Relaxed crystal structures

Mg3Zn12GeTe16 (I-4m2), relaxed in HSEsol:
{"group": "I-4m2", "cell": {"a": 8.737, "c": 24.661}, "sites": [["Mg", "2a", 0, 0, 0], ["Mg", "2b", 0, 0, 0.5], ["Mg", "2c", 0, 0.5, 0.25], ["Zn", "4e", 0, 0, 0.2497], ["Zn", "4f", 0, 0.5, 0.5015], ["Zn", "16j", 0.2478, 0.2515, 0.1242], ["Ge", "2d", 0, 0.5, 0.75], ["Te", "8i", 0.2334, 0, 0.317], ["Te", "8i", 0.2412, 0, 0.8143], ["Te", "8i", 0.258, 0, 0.0649], ["Te", "8i", 0.2611, 0, 0.5632]]}

Mg3CdZn12Te16 (I-4m2), relaxed in HSEsol:
{"group": "I-4m2", "cell": {"a": 8.721, "c": 24.584}, "sites": [["Mg", "2a", 0, 0, 0], ["Mg", "2b", 0, 0, 0.5], ["Mg", "2c", 0, 0.5, 0.25], ["Cd", "2d", 0, 0.5, 0.75], ["Zn", "4e", 0, 0, 0.2498], ["Zn", "4f", 0, 0.5, 0.5003], ["Zn", "16j", 0.2495, 0.2501, 0.1249], ["Te", "8i", 0.2388, 0, 0.315], ["Te", "8i", 0.2408, 0, 0.8144], ["Te", "8i", 0.259, 0, 0.0645], ["Te", "8i", 0.2595, 0, 0.5642]]}

SrMg3Zn12Te16 (I-4m2), relaxed in HSEsol:
{"group": "I-4m2", "cell": {"a": 8.804, "c": 24.772}, "sites": [["Sr", "2a", 0, 0, 0], ["Mg", "2b", 0, 0, 0.5], ["Mg", "2c", 0, 0.5, 0.25], ["Mg", "2d", 0, 0.5, 0.75], ["Zn", "4e", 0, 0, 0.2451], ["Zn", "4f", 0, 0.5, 0.0018], ["Zn", "16j", 0.2428, 0.2447, 0.6275], ["Te", "8i", 0.234, 0, 0.6895], ["Te", "8i", 0.2449, 0, 0.1843], ["Te", "8i", 0.2596, 0, 0.4364], ["Te", "8i", 0.2801, 0, 0.9263]]}

Mg3Zn12SiTe16 (I-4m2), relaxed in r2SCAN:
{"group": "I-4m2", "cell": {"a": 8.793, "c": 24.852}, "sites": [["Mg", "2a", 0, 0, 0], ["Mg", "2b", 0, 0, 0.5], ["Mg", "2c", 0, 0.5, 0.25], ["Zn", "4e", 0, 0, 0.2496], ["Zn", "4f", 0, 0.5, 0.501], ["Zn", "16j", 0.2484, 0.251, 0.1245], ["Si", "2d", 0, 0.5, 0.75], ["Te", "8i", 0.2357, 0, 0.3161], ["Te", "8i", 0.2413, 0, 0.8143], ["Te", "8i", 0.2583, 0, 0.0647], ["Te", "8i", 0.2603, 0, 0.5635]]}

CaMg3Zn12Te16 (I-4m2), relaxed in HSEsol:
{"group": "I-4m2", "cell": {"a": 8.772, "c": 24.712}, "sites": [["Ca", "2a", 0, 0, 0], ["Mg", "2b", 0, 0, 0.5], ["Mg", "2c", 0, 0.5, 0.25], ["Mg", "2d", 0, 0.5, 0.75], ["Zn", "4e", 0, 0, 0.2468], ["Zn", "4f", 0, 0.5, 0.0009], ["Zn", "16j", 0.2453, 0.2463, 0.6266], ["Te", "8i", 0.2364, 0, 0.6882], ["Te", "8i", 0.2435, 0, 0.1848], ["Te", "8i", 0.2593, 0, 0.436], ["Te", "8i", 0.2729, 0, 0.9298]]}

Mg4Zn12Te15Se (Cm), relaxed in HSEsol:
{"group": "Cm", "cell": {"a": 25.947, "b": 8.669, "c": 8.685, "beta": 109.49}, "sites": [["Mg", "2a", 0, 0, 0], ["Mg", "2a", 0.2459, 0, 0.7279], ["Mg", "2a", 0.4948, 0, 0.479], ["Mg", "2a", 0.743, 0, 0.2293], ["Zn", "2a", 0.2457, 0, 0.2316], ["Zn", "2a", 0.4946, 0, 0.9802], ["Zn", "2a", 0.7434, 0, 0.7243], ["Zn", "2a", 0.9985, 0, 0.4716], ["Zn", "4b", 0.1167, 0.2392, 0.3527], ["Zn", "4b", 0.1199, 0.2485, 0.8548], ["Zn", "4b", 0.3696, 0.2516, 0.1025], ["Zn", "4b", 0.372, 0.2533, 0.6054], ["Te", "2a", 0.0585, 0, 0.7836], ["Te", "2a", 0.3094, 0, 0.0524], ["Te", "2a", 0.3118, 0, 0.5363], ["Te", "2a", 0.5594, 0, 0.2849], ["Te", "2a", 0.5593, 0, 0.8032], ["Te", "2a", 0.8073, 0, 0.032], ["Te", "2a", 0.8093, 0, 0.5515], ["Te", "4b", 0.1792, 0.2379, 0.1669], ["Te", "4b", 0.1795, 0.2563, 0.6619], ["Te", "4b", 0.432, 0.2452, 0.9176], ["Te", "4b", 0.4318, 0.2622, 0.4121], ["Se", "2a", 0.0598, 0, 0.3051]]}

Mg3HgZn12Te16 (I-4m2), relaxed in HSEsol:
{"group": "I-4m2", "cell": {"a": 8.72, "c": 24.581}, "sites": [["Mg", "2a", 0, 0, 0], ["Mg", "2b", 0, 0, 0.5], ["Mg", "2c", 0, 0.5, 0.25], ["Hg", "2d", 0, 0.5, 0.75], ["Zn", "4e", 0, 0, 0.2497], ["Zn", "4f", 0, 0.5, 0.5002], ["Zn", "16j", 0.2495, 0.25, 0.1249], ["Te", "8i", 0.2385, 0, 0.315], ["Te", "8i", 0.2409, 0, 0.8144], ["Te", "8i", 0.2591, 0, 0.0645], ["Te", "8i", 0.2595, 0, 0.5643]]}

Mg3Zn12SnTe16 (I-4m2), relaxed in HSEsol:
{"group": "I-4m2", "cell": {"a": 8.772, "c": 24.758}, "sites": [["Mg", "2a", 0, 0, 0], ["Mg", "2b", 0, 0, 0.5], ["Mg", "2c", 0, 0.5, 0.25], ["Zn", "4e", 0, 0, 0.2501], ["Zn", "4f", 0, 0.5, 0.5037], ["Zn", "16j", 0.2446, 0.2539, 0.1231], ["Sn", "2d", 0, 0.5, 0.75], ["Te", "8i", 0.223, 0, 0.3211], ["Te", "8i", 0.2411, 0, 0.8141], ["Te", "8i", 0.2563, 0, 0.0655], ["Te", "8i", 0.2642, 0, 0.5614]]}

PbMg3Zn12Te16 (I-4m2), relaxed in HSEsol:
{"group": "I-4m2", "cell": {"a": 8.783, "c": 24.753}, "sites": [["Pb", "2a", 0, 0, 0], ["Mg", "2b", 0, 0, 0.5], ["Mg", "2c", 0, 0.5, 0.25], ["Mg", "2d", 0, 0.5, 0.75], ["Zn", "4e", 0, 0, 0.246], ["Zn", "4f", 0, 0.5, 0.0004], ["Zn", "16j", 0.244, 0.2458, 0.6271], ["Te", "8i", 0.2353, 0, 0.6889], ["Te", "8i", 0.244, 0, 0.1845], ["Te", "8i", 0.259, 0, 0.436], ["Te", "8i", 0.279, 0, 0.928]]}
